Relaxed structures from a DFT study of W (Im-3m); in tension along [100]

They can include metastable forms, forms that only their symmetry keeps from distorting, and reference structures, such as a clean host or a free molecule. Many lattices were held, and may come from another functional.

The crystal (W), relaxed in r2SCAN with its tensile strain held at 1% and its other strains free:
{"group": "I4/mmm", "cell": {"a": 3.159, "c": 3.199}, "sites": [["W", "2a", 0, 0, 0]]}

The crystal (W), relaxed in r2SCAN with its tensile strain held at 2.5% and its other strains free:
{"group": "I4/mmm", "cell": {"a": 3.146, "c": 3.246}, "sites": [["W", "2a", 0, 0, 0]]}

The crystal (W), relaxed in r2SCAN with its tensile strain held at 5% and its other strains free:
{"group": "I4/mmm", "cell": {"a": 3.125, "c": 3.325}, "sites": [["W", "2a", 0, 0, 0]]}

The crystal (W), relaxed in r2SCAN with its tensile strain held at 7.5% and its other strains free:
{"group": "I4/mmm", "cell": {"a": 3.104, "c": 3.404}, "sites": [["W", "2a", 0, 0, 0]]}

The crystal (W), relaxed in r2SCAN with its tensile strain held at 10% and its other strains free:
{"group": "I4/mmm", "cell": {"a": 3.081, "c": 3.484}, "sites": [["W", "2a", 0, 0, 0]]}

The crystal (W), relaxed in r2SCAN with its tensile strain held at 12.5% and its other strains free:
{"group": "I4/mmm", "cell": {"a": 3.054, "c": 3.563}, "sites": [["W", "2a", 0, 0, 0]]}

The crystal (W), relaxed in r2SCAN with its tensile strain held at 17.5% and its other strains free:
{"group": "I4/mmm", "cell": {"a": 3.0, "c": 3.721}, "sites": [["W", "2a", 0, 0, 0]]}

The crystal (W), relaxed in r2SCAN with its tensile strain held at 20% and its other strains free:
{"group": "I4/mmm", "cell": {"a": 2.967, "c": 3.8}, "sites": [["W", "2a", 0, 0, 0]]}

The crystal (W), relaxed in r2SCAN with its tensile strain held at 15% and its other strains free:
{"group": "I4/mmm", "cell": {"a": 3.028, "c": 3.642}, "sites": [["W", "2a", 0, 0, 0]]}

The crystal (W), relaxed in PBEsol with its tensile strain held at 1% and its other strains free:
{"group": "I4/mmm", "cell": {"a": 3.145, "c": 3.185}, "sites": [["W", "2a", 0, 0, 0]]}

The crystal (W), relaxed in PBEsol with its tensile strain held at 2.5% and its other strains free:
{"group": "I4/mmm", "cell": {"a": 3.132, "c": 3.232}, "sites": [["W", "2a", 0, 0, 0]]}

The crystal (W), relaxed in PBEsol with its tensile strain held at 5% and its other strains free:
{"group": "I4/mmm", "cell": {"a": 3.111, "c": 3.311}, "sites": [["W", "2a", 0, 0, 0]]}

The crystal (W), relaxed in PBEsol with its tensile strain held at 7.5% and its other strains free:
{"group": "I4/mmm", "cell": {"a": 3.09, "c": 3.39}, "sites": [["W", "2a", 0, 0, 0]]}

The crystal (W), relaxed in PBEsol with its tensile strain held at 10% and its other strains free:
{"group": "I4/mmm", "cell": {"a": 3.065, "c": 3.469}, "sites": [["W", "2a", 0, 0, 0]]}

The crystal (W), relaxed in PBEsol with its tensile strain held at 12.5% and its other strains free:
{"group": "I4/mmm", "cell": {"a": 3.038, "c": 3.548}, "sites": [["W", "2a", 0, 0, 0]]}

The crystal (W), relaxed in PBEsol with its tensile strain held at 17.5% and its other strains free:
{"group": "I4/mmm", "cell": {"a": 2.979, "c": 3.705}, "sites": [["W", "2a", 0, 0, 0]]}

The crystal (W), relaxed in PBEsol with its tensile strain held at 16.25% and its other strains free:
{"group": "I4/mmm", "cell": {"a": 2.995, "c": 3.666}, "sites": [["W", "2a", 0, 0, 0]]}

The crystal (W), relaxed in PBEsol with its tensile strain held at 15% and its other strains free:
{"group": "I4/mmm", "cell": {"a": 3.01, "c": 3.627}, "sites": [["W", "2a", 0, 0, 0]]}

The crystal (W), relaxed in RPBE with its tensile strain held at 1% and its other strains free:
{"group": "I4/mmm", "cell": {"a": 3.187, "c": 3.228}, "sites": [["W", "2a", 0, 0, 0]]}

The crystal (W), relaxed in RPBE with its tensile strain held at 2.5% and its other strains free:
{"group": "I4/mmm", "cell": {"a": 3.174, "c": 3.276}, "sites": [["W", "2a", 0, 0, 0]]}

The crystal (W), relaxed in RPBE with its tensile strain held at 5% and its other strains free:
{"group": "I4/mmm", "cell": {"a": 3.152, "c": 3.356}, "sites": [["W", "2a", 0, 0, 0]]}

The crystal (W), relaxed in RPBE with its tensile strain held at 7.5% and its other strains free:
{"group": "I4/mmm", "cell": {"a": 3.13, "c": 3.435}, "sites": [["W", "2a", 0, 0, 0]]}

The crystal (W), relaxed in RPBE with its tensile strain held at 10% and its other strains free:
{"group": "I4/mmm", "cell": {"a": 3.106, "c": 3.515}, "sites": [["W", "2a", 0, 0, 0]]}

The crystal (W), relaxed in RPBE with its tensile strain held at 12.5% and its other strains free:
{"group": "I4/mmm", "cell": {"a": 3.079, "c": 3.595}, "sites": [["W", "2a", 0, 0, 0]]}

The crystal (W), relaxed in RPBE with its tensile strain held at 17.5% and its other strains free:
{"group": "I4/mmm", "cell": {"a": 3.021, "c": 3.755}, "sites": [["W", "2a", 0, 0, 0]]}

The crystal (W), relaxed in RPBE with its tensile strain held at 15% and its other strains free:
{"group": "I4/mmm", "cell": {"a": 3.052, "c": 3.675}, "sites": [["W", "2a", 0, 0, 0]]}
